Relaxed structures: Al0.875Ga0.125Sb/In0.6875Al0.3125P0.5Sb0.5 on InAs(001)

Each layer is strained to the substrate's lattice, and an alloy is one quasirandom cell.

A superlattice of the two layers (Al27Ga3In18P14Sb34), relaxed in r2SCAN:
96
Lattice="8.6069 0 0 0 8.6069 0 0 0 36.8326" pbc="T T T"
Ga 4.348 4.305 0.73
Al 4.371 8.601 0.709
Al 8.568 0.134 0.816
Al 8.599 4.165 0.773
Sb 2.191 0.005 2.267
Sb 2.184 4.291 2.278
Sb 6.455 4.275 2.335
Sb 6.437 0.022 2.373
Al 2.158 6.459 3.834
Al 2.197 2.142 3.859
Al 6.428 2.155 3.929
Al 6.461 6.446 3.875
Sb 0.023 2.152 5.426
Sb 0.016 6.45 5.424
Sb 4.298 6.451 5.426
Sb 4.294 2.152 5.49
Al 0.008 4.304 6.998
Al 4.301 4.319 7.018
Al 0.007 8.602 6.999
Al 4.303 8.587 7.016
Sb 2.149 4.306 8.57
Sb 6.461 4.31 8.571
Sb 2.153 8.6 8.576
Sb 6.459 8.595 8.576
Al 2.153 2.156 10.13
Al 6.452 2.152 10.136
Al 2.151 6.446 10.135
Ga 6.452 6.449 10.141
Sb 0.003 2.152 11.69
Sb 4.297 2.16 11.703
Sb 4.302 6.444 11.705
Sb 8.605 6.448 11.686
Al 0.011 8.601 13.241
Al 4.281 0.002 13.26
Ga 4.302 4.3 13.274
Al 8.603 4.303 13.253
Sb 2.136 0.002 14.849
Sb 2.143 4.295 14.831
Sb 6.456 4.301 14.821
Sb 6.458 8.603 14.772
Al 6.476 2.121 16.352
Al 2.119 2.158 16.433
Al 2.141 6.443 16.407
Al 6.447 6.48 16.357
Sb 4.337 2.126 17.888
Sb 4.316 6.469 17.916
Sb 8.573 6.478 17.932
Sb 8.556 2.131 17.992
In 4.434 4.282 19.625
In 4.32 0.01 19.695
In 8.415 4.337 19.696
In 8.569 8.575 19.785
P 2.185 0.014 21.128
Sb 2.151 4.274 21.205
P 6.396 8.516 21.226
P 6.392 4.382 21.281
Al 6.302 6.474 22.536
In 6.414 2.118 22.651
In 2.303 6.617 22.688
In 2.172 1.97 22.768
P 8.566 1.99 24.103
P 4.461 6.51 24.101
Sb 8.478 6.569 24.068
P 4.329 2.112 24.196
Al 4.334 4.326 25.304
Al 4.456 0.001 25.452
In 0.025 4.144 25.478
Al 8.431 0.144 25.589
P 6.399 0.084 26.858
Sb 2.179 8.588 26.943
Sb 2.316 4.337 27.039
Sb 6.334 4.261 26.996
In 6.446 6.66 28.405
In 6.3 1.977 28.596
Al 2.169 6.492 28.564
In 2.326 2.121 28.767
Sb 0.032 6.533 30.12
Sb 4.277 6.525 30.142
P 4.385 2.062 30.277
Sb 8.545 2.105 30.254
In 4.465 4.19 31.679
In 4.312 0.092 31.905
In 8.381 4.367 31.85
In 8.595 8.575 32.04
Sb 2.176 4.269 33.263
P 2.196 0.05 33.381
P 6.358 4.386 33.419
P 6.399 8.525 33.441
Al 6.286 6.457 34.712
In 6.432 2.15 34.834
In 2.333 6.561 34.817
In 2.162 2.064 34.952
Sb 8.504 6.463 36.213
P 8.573 2.133 36.328
P 4.448 6.473 36.27
P 4.335 2.136 36.352
